Relaxed structures from a DFT study of HCOO adsorbed on Co(0001)

They can include metastable forms and reference structures, such as a clean host or a free molecule. Learned potentials proposed many of the starting structures, and made any amorphous part.

A slab (CCo64HO2, net moment 104.1 μB), relaxed in rev-vdW-DF2 with the first 32 atoms held:
68
Lattice="9.913 0 0 -4.9565 8.5849 0 0 0 22.5" pbc="T T F"
Co 0 1.431 6
Co 2.478 1.431 6
Co 4.957 1.431 6
Co 7.435 1.431 6
Co -1.239 3.577 6
Co 1.239 3.577 6
Co 3.717 3.577 6
Co 6.196 3.577 6
Co -2.478 5.723 6
Co 0 5.723 6
Co 2.478 5.723 6
Co 4.957 5.723 6
Co -3.717 7.87 6
Co -1.239 7.87 6
Co 1.239 7.87 6
Co 3.717 7.87 6
Co 1.239 0.715 8.001
Co 3.717 0.715 8.001
Co 6.196 0.715 8.001
Co 8.674 0.715 8.001
Co 0 2.862 8.001
Co 2.478 2.862 8.001
Co 4.957 2.862 8.001
Co 7.435 2.862 8.001
Co -1.239 5.008 8.001
Co 1.239 5.008 8.001
Co 3.717 5.008 8.001
Co 6.196 5.008 8.001
Co -2.478 7.154 8.001
Co 0 7.154 8.001
Co 2.478 7.154 8.001
Co 4.957 7.154 8.001
Co 0.008 1.426 10.033
Co 2.487 1.424 10.034
Co 4.966 1.427 10.036
Co 7.44 1.423 10.029
Co -1.229 3.571 10.033
Co 1.248 3.572 10.035
Co 3.728 3.572 10.031
Co 6.204 3.589 10.047
Co 0.008 5.72 10.033
Co 2.488 5.721 10.031
Co -1.23 7.865 10.029
Co 1.25 7.866 10.037
Co 3.74 7.854 10.05
Co -2.483 5.706 10.051
Co 4.986 5.729 10.086
Co -3.726 7.857 10.051
Co -2.444 7.165 11.95
Co 1.254 0.728 11.967
Co 3.725 0.713 11.977
Co 6.199 0.711 11.977
Co 8.67 0.729 11.964
Co 4.953 2.84 11.966
Co 7.451 2.842 11.963
Co 0.011 2.86 11.977
Co 2.48 2.855 11.976
Co -1.213 5.002 11.969
Co 1.24 5.002 11.976
Co 3.694 4.988 11.952
Co 0.007 7.152 11.976
Co 2.462 7.152 11.969
Co 6.214 4.982 12.089
Co 4.947 7.173 12.09
O 6.125 5.084 14.057
O 4.99 7.04 14.057
C 5.559 6.063 14.628
H 5.561 6.064 15.733

A slab (CCo64HO2, net moment 104.1 μB), relaxed in rev-vdW-DF2 with the first 32 atoms held:
68
Lattice="9.913 0 0 -4.9565 8.5849 0 0 0 22.5" pbc="T T F"
Co 0 1.431 6
Co 2.478 1.431 6
Co 4.957 1.431 6
Co 7.435 1.431 6
Co -1.239 3.577 6
Co 1.239 3.577 6
Co 3.717 3.577 6
Co 6.196 3.577 6
Co -2.478 5.723 6
Co 0 5.723 6
Co 2.478 5.723 6
Co 4.957 5.723 6
Co -3.717 7.87 6
Co -1.239 7.87 6
Co 1.239 7.87 6
Co 3.717 7.87 6
Co 1.239 0.715 8.001
Co 3.717 0.715 8.001
Co 6.196 0.715 8.001
Co 8.674 0.715 8.001
Co 0 2.862 8.001
Co 2.478 2.862 8.001
Co 4.957 2.862 8.001
Co 7.435 2.862 8.001
Co -1.239 5.008 8.001
Co 1.239 5.008 8.001
Co 3.717 5.008 8.001
Co 6.196 5.008 8.001
Co -2.478 7.154 8.001
Co 0 7.154 8.001
Co 2.478 7.154 8.001
Co 4.957 7.154 8.001
Co 0.009 1.424 10.033
Co 2.488 1.427 10.035
Co 4.962 1.423 10.029
Co 7.443 1.427 10.033
Co -1.23 3.573 10.035
Co 1.249 3.572 10.031
Co 3.726 3.59 10.047
Co 6.206 3.571 10.032
Co -2.47 5.72 10.033
Co 0.01 5.721 10.031
Co -3.708 7.866 10.028
Co -1.228 7.866 10.036
Co 1.262 7.854 10.05
Co 2.507 5.73 10.086
Co 4.952 5.707 10.051
Co 3.709 7.857 10.051
Co 4.992 7.166 11.949
Co 1.247 0.714 11.977
Co 3.721 0.711 11.977
Co 6.192 0.729 11.964
Co 8.688 0.728 11.967
Co 2.475 2.841 11.966
Co 4.973 2.842 11.963
Co 0.002 2.855 11.976
Co 7.446 2.86 11.976
Co -1.237 5.003 11.976
Co 1.217 4.989 11.953
Co 6.223 5.003 11.968
Co -2.471 7.153 11.976
Co -0.015 7.152 11.969
Co 3.736 4.982 12.09
Co 2.469 7.174 12.09
O 3.655 5.088 14.058
O 2.52 7.046 14.058
C 3.091 6.069 14.628
H 3.097 6.072 15.734

A slab (CCo64HO2, net moment 104.1 μB), relaxed in rev-vdW-DF2 with the first 32 atoms held:
68
Lattice="9.913 0 0 -4.9565 8.5849 0 0 0 22.5" pbc="T T F"
Co 0 1.431 6
Co 2.478 1.431 6
Co 4.957 1.431 6
Co 7.435 1.431 6
Co -1.239 3.577 6
Co 1.239 3.577 6
Co 3.717 3.577 6
Co 6.196 3.577 6
Co -2.478 5.723 6
Co 0 5.723 6
Co 2.478 5.723 6
Co 4.957 5.723 6
Co -3.717 7.87 6
Co -1.239 7.87 6
Co 1.239 7.87 6
Co 3.717 7.87 6
Co 1.239 0.715 8.001
Co 3.717 0.715 8.001
Co 6.196 0.715 8.001
Co 8.674 0.715 8.001
Co 0 2.862 8.001
Co 2.478 2.862 8.001
Co 4.957 2.862 8.001
Co 7.435 2.862 8.001
Co -1.239 5.008 8.001
Co 1.239 5.008 8.001
Co 3.717 5.008 8.001
Co 6.196 5.008 8.001
Co -2.478 7.154 8.001
Co 0 7.154 8.001
Co 2.478 7.154 8.001
Co 4.957 7.154 8.001
Co 0.01 1.427 10.035
Co 2.489 1.427 10.031
Co 4.965 1.444 10.047
Co 7.445 1.425 10.032
Co -1.231 3.574 10.033
Co 1.25 3.575 10.032
Co -2.469 5.72 10.028
Co 0.011 5.72 10.036
Co 2.502 5.708 10.05
Co -3.708 7.863 10.033
Co -1.229 7.866 10.035
Co 1.245 7.862 10.029
Co 3.726 7.866 10.033
Co 3.747 3.584 10.086
Co 6.191 3.561 10.051
Co 4.949 5.711 10.051
Co 6.231 5.02 11.949
Co 1.242 0.71 11.976
Co 3.715 0.695 11.966
Co 6.213 0.697 11.963
Co 8.686 0.715 11.976
Co 2.456 2.843 11.953
Co 0.002 2.857 11.976
Co 7.462 2.857 11.968
Co -1.231 5.007 11.976
Co 1.224 5.006 11.969
Co -2.47 7.153 11.977
Co 0.005 7.15 11.977
Co 2.475 7.168 11.964
Co 4.972 7.168 11.966
Co 4.976 2.837 12.09
Co 3.709 5.028 12.09
O 4.902 2.946 14.058
O 3.765 4.903 14.059
C 4.338 3.928 14.628
H 4.347 3.933 15.734

A slab (CCo64HO2, net moment 104.1 μB), relaxed in rev-vdW-DF2 with the first 32 atoms held:
68
Lattice="9.913 0 0 -4.9565 8.5849 0 0 0 22.5" pbc="T T F"
Co 0 1.431 6
Co 2.478 1.431 6
Co 4.957 1.431 6
Co 7.435 1.431 6
Co -1.239 3.577 6
Co 1.239 3.577 6
Co 3.717 3.577 6
Co 6.196 3.577 6
Co -2.478 5.723 6
Co 0 5.723 6
Co 2.478 5.723 6
Co 4.957 5.723 6
Co -3.717 7.87 6
Co -1.239 7.87 6
Co 1.239 7.87 6
Co 3.717 7.87 6
Co 1.239 0.715 8.001
Co 3.717 0.715 8.001
Co 6.196 0.715 8.001
Co 8.674 0.715 8.001
Co 0 2.862 8.001
Co 2.478 2.862 8.001
Co 4.957 2.862 8.001
Co 7.435 2.862 8.001
Co -1.239 5.008 8.001
Co 1.239 5.008 8.001
Co 3.717 5.008 8.001
Co 6.196 5.008 8.001
Co -2.478 7.154 8.001
Co 0 7.154 8.001
Co 2.478 7.154 8.001
Co 4.957 7.154 8.001
Co -0.002 1.422 10.03
Co 2.48 1.42 10.023
Co 4.963 1.424 10.027
Co 7.443 1.428 10.03
Co 1.24 3.57 10.022
Co 3.724 3.57 10.027
Co 6.205 3.572 10.033
Co 2.49 5.731 10.049
Co 4.972 5.721 10.03
Co -3.722 7.867 10.026
Co -1.232 7.861 10.027
Co -1.23 3.587 10.054
Co -2.452 5.714 10.052
Co 0.019 5.713 10.085
Co 1.245 7.855 10.061
Co 3.704 7.858 10.054
Co -2.535 7.181 11.95
Co 1.228 0.721 11.972
Co 3.713 0.732 11.961
Co 6.201 0.735 11.966
Co 8.661 0.708 11.978
Co 0.006 2.834 11.966
Co 2.501 2.824 11.955
Co 4.975 2.853 11.97
Co 7.453 2.87 11.976
Co 1.322 4.902 12.02
Co 3.778 4.977 11.961
Co 6.211 4.999 11.967
Co -0.058 7.237 12.012
Co 4.953 7.151 11.972
Co -1.237 5.033 12.079
Co 2.454 7.15 12.073
O 1.922 5.949 13.704
O -0.375 6.14 13.668
C 0.729 5.476 13.963
H 0.652 4.676 14.713

A slab (CCo64HO2, net moment 104.1 μB), relaxed in rev-vdW-DF2 with the first 32 atoms held:
68
Lattice="9.913 0 0 -4.9565 8.5849 0 0 0 22.5" pbc="T T F"
Co 0 1.431 6
Co 2.478 1.431 6
Co 4.957 1.431 6
Co 7.435 1.431 6
Co -1.239 3.577 6
Co 1.239 3.577 6
Co 3.717 3.577 6
Co 6.196 3.577 6
Co -2.478 5.723 6
Co 0 5.723 6
Co 2.478 5.723 6
Co 4.957 5.723 6
Co -3.717 7.87 6
Co -1.239 7.87 6
Co 1.239 7.87 6
Co 3.717 7.87 6
Co 1.239 0.715 8.001
Co 3.717 0.715 8.001
Co 6.196 0.715 8.001
Co 8.674 0.715 8.001
Co 0 2.862 8.001
Co 2.478 2.862 8.001
Co 4.957 2.862 8.001
Co 7.435 2.862 8.001
Co -1.239 5.008 8.001
Co 1.239 5.008 8.001
Co 3.717 5.008 8.001
Co 6.196 5.008 8.001
Co -2.478 7.154 8.001
Co 0 7.154 8.001
Co 2.478 7.154 8.001
Co 4.957 7.154 8.001
Co 0.01 1.426 10.033
Co 2.486 1.424 10.028
Co 4.963 1.425 10.033
Co 7.443 1.425 10.035
Co -1.232 3.572 10.033
Co 6.206 3.571 10.032
Co -2.469 5.722 10.029
Co 0.024 5.711 10.05
Co 4.95 5.709 10.047
Co -3.709 7.863 10.035
Co -1.231 7.862 10.036
Co 1.246 7.862 10.032
Co 3.726 7.863 10.031
Co 1.246 3.59 10.051
Co 3.729 3.589 10.051
Co 2.487 5.694 10.086
Co 2.486 2.825 11.949
Co 1.244 0.709 11.977
Co 3.722 0.709 11.976
Co 6.201 0.716 11.976
Co 8.68 0.716 11.976
Co -0.004 2.842 11.966
Co 4.975 2.84 11.968
Co 7.441 2.852 11.976
Co -1.253 5.003 11.964
Co 6.221 5.003 11.963
Co -2.473 7.152 11.977
Co -0.006 7.168 11.969
Co 2.483 7.183 11.953
Co 4.973 7.167 11.966
Co 1.218 5.005 12.09
Co 3.749 5.004 12.09
O 1.353 5.022 14.058
O 3.616 5.014 14.058
C 2.485 5.013 14.628
H 2.485 5.004 15.733
